Relaxed structures: Fm-3m GeTe(110) on Pmc21 ScAlN2(010) [wurtzite (10-10)]

2 cells of GeTe(110) on 3 of ScAlN2(010), with [001] along [10-1]; the film is strained by +1.7% and −3.2% in the plane and +1.0% along its normal. The learned potential PET-MAD placed the film on the substrate, for up to three pairs of terminations. DFT then relaxed up to 6 Å on each side of the interface, with the rest of the substrate held and the rest of the film rigid, and the same atoms of each slab alone.

The interface (24 Al, 22 Ge, 48 N, 24 Sc and 22 Te atoms), relaxed in r2SCAN+rVV10:
140
Lattice="3.3217 4.9339 0 -6.6435 4.9339 0 0 0 60.48" pbc="T T F"
N -3.328 2.862 7.648
N -0.006 2.862 7.648
Sc -3.328 4.903 7.623
Sc -0.006 4.903 7.623
N -3.328 7.796 7.648
Sc -3.328 9.837 7.623
Al -1.668 2.433 8.485
Al -4.989 7.366 8.485
Al -1.668 7.366 8.485
N -4.989 5.445 8.63
N -1.667 5.445 8.63
N 1.654 5.445 8.63
N -1.666 2.97 10.3
N 1.655 2.97 10.3
N -1.666 7.904 10.3
Al -4.988 4.844 10.419
Al -1.666 4.844 10.419
Al 1.656 4.844 10.419
N -0.005 0.309 11.325
N -3.326 5.243 11.325
N -0.005 5.243 11.325
Sc -3.325 2.473 11.372
Sc -0.004 2.473 11.372
Sc -3.325 7.407 11.372
Sc 0 0.003 13.441
Sc -3.322 4.937 13.441
Sc 0 4.937 13.441
N -3.322 2.775 13.489
N 0 2.775 13.489
N -3.322 7.709 13.489
Al -1.661 2.375 14.416
Al -4.983 7.309 14.416
Al -1.661 7.309 14.416
N -4.983 5.431 14.535
N -1.661 5.431 14.535
N 1.661 5.431 14.535
N -1.661 2.964 16.187
N 1.661 2.964 16.187
N -1.661 7.897 16.187
Al -4.983 4.842 16.306
Al -1.661 4.842 16.306
Al 1.661 4.842 16.306
N 0 0.308 17.233
N -3.322 5.242 17.233
N 0 5.242 17.233
Sc -3.322 2.47 17.281
Sc 0 2.47 17.281
Sc -3.322 7.404 17.281
Sc 0 0.003 19.356
N -3.322 2.775 19.404
N 0 2.775 19.404
Sc -3.322 4.937 19.356
Sc 0 4.937 19.356
N -3.322 7.709 19.404
Al -1.661 2.375 20.331
Al -4.983 7.309 20.331
Al -1.661 7.309 20.331
N -4.983 5.431 20.45
N -1.661 5.431 20.45
N 1.661 5.431 20.45
N -1.661 2.964 22.103
N 1.661 2.964 22.103
N -1.661 7.897 22.103
Al -4.983 4.842 22.221
Al -1.661 4.842 22.221
Al 1.661 4.842 22.221
N 0 0.308 23.149
N -3.322 5.242 23.149
N 0 5.242 23.149
Sc -3.322 2.47 23.197
Sc 0 2.47 23.197
Sc -3.322 7.404 23.197
Sc -0.001 0.011 25.266
N -3.316 2.776 25.312
N -0.011 2.77 25.315
Sc -3.3 4.925 25.252
Sc -0.018 4.926 25.253
N -3.308 7.725 25.321
Al -4.982 7.312 26.234
Al -1.669 2.38 26.273
N -4.95 5.439 26.296
N 1.627 5.431 26.317
Al -1.644 7.296 26.251
N -1.658 5.412 26.377
N 1.594 2.933 28.021
Al -4.924 4.858 28.049
N -1.581 7.898 28.01
N -1.634 2.936 28.085
Al 1.598 4.83 28.064
Al -1.644 4.848 28.157
N -0.001 0.167 28.838
N -3.294 5.254 29.031
N -0.021 5.37 29.032
Sc 0.002 2.211 29.14
Sc -3.304 7.805 29.107
Sc -3.31 2.575 29.24
Ge 0.293 4.551 30.788
Ge -3.802 5.68 30.839
Te -1.789 8.442 31.608
Te -1.432 1.53 31.667
Te -1.717 5.139 32.656
Ge -3.067 2.817 33.476
Te 1.731 2.734 33.808
Ge 0.003 0.05 33.96
Te -1.555 1.485 35.863
Ge 0.184 3.745 35.886
Te -4.788 4.055 35.889
Ge -3.371 6.503 35.872
Ge 0.139 0.298 37.983
Ge -3.183 2.765 37.983
Te 1.8 2.765 37.983
Te -1.522 5.232 37.983
Te -1.522 1.532 40.105
Te -4.844 3.999 40.105
Ge 0.139 3.999 40.105
Ge -3.183 6.466 40.105
Ge 0.139 0.298 42.228
Ge -3.183 2.765 42.228
Te 1.8 2.765 42.228
Te -1.522 5.232 42.228
Te -1.522 1.532 44.35
Te -4.844 3.999 44.35
Ge 0.139 3.999 44.35
Ge -3.183 6.466 44.35
Ge 0.139 0.298 46.472
Ge -3.183 2.765 46.472
Te 1.8 2.765 46.472
Te -1.522 5.232 46.472
Ge 0.216 4.171 48.44
Ge -3.106 6.638 48.44
Te -1.542 1.472 48.527
Te -4.864 3.939 48.527
Te 1.76 2.708 50.741
Te -1.562 5.175 50.741
Ge 0.185 0.345 50.974
Ge -3.137 2.812 50.974
Ge 0.219 4.14 52.598
Ge -3.103 6.607 52.598
Te -1.55 1.439 52.885
Te -4.871 3.906 52.885

The strained slab of Fm-3m GeTe(110) alone (22 Ge and 22 Te atoms), relaxed in r2SCAN+rVV10:
44
Lattice="3.3217 4.9339 0 -6.6435 4.9339 0 0 0 34.56" pbc="T T F"
Te -1.516 1.416 6.632
Te -4.836 3.885 6.631
Ge 0.265 4.142 6.885
Ge -3.055 6.611 6.885
Ge 0.21 0.323 8.547
Ge -3.112 2.789 8.546
Te 1.793 2.687 8.75
Te -1.528 5.154 8.75
Te -1.498 1.455 10.943
Te -4.819 3.924 10.943
Ge 0.255 4.174 11.055
Ge -3.065 6.642 11.056
Ge 0.165 0.278 13.03
Ge -3.157 2.745 13.03
Te 1.826 2.745 13.03
Te -1.496 5.212 13.03
Te -1.496 1.512 15.152
Te -4.818 3.979 15.152
Ge 0.165 3.979 15.152
Ge -3.157 6.446 15.152
Ge 0.165 0.278 17.274
Ge -3.157 2.745 17.274
Te 1.826 2.745 17.274
Te -1.496 5.212 17.274
Te -1.496 1.512 19.396
Te -4.818 3.979 19.396
Ge 0.165 3.979 19.396
Ge -3.157 6.446 19.396
Ge 0.165 0.278 21.518
Ge -3.157 2.745 21.518
Te 1.826 2.745 21.518
Te -1.496 5.212 21.518
Ge 0.242 4.151 23.486
Ge -3.08 6.618 23.486
Te -1.516 1.452 23.573
Te -4.838 3.919 23.573
Te 1.786 2.688 25.787
Te -1.536 5.155 25.787
Ge 0.211 0.325 26.02
Ge -3.111 2.792 26.02
Ge 0.245 4.12 27.644
Ge -3.077 6.587 27.644
Te -1.524 1.419 27.931
Te -4.846 3.886 27.931
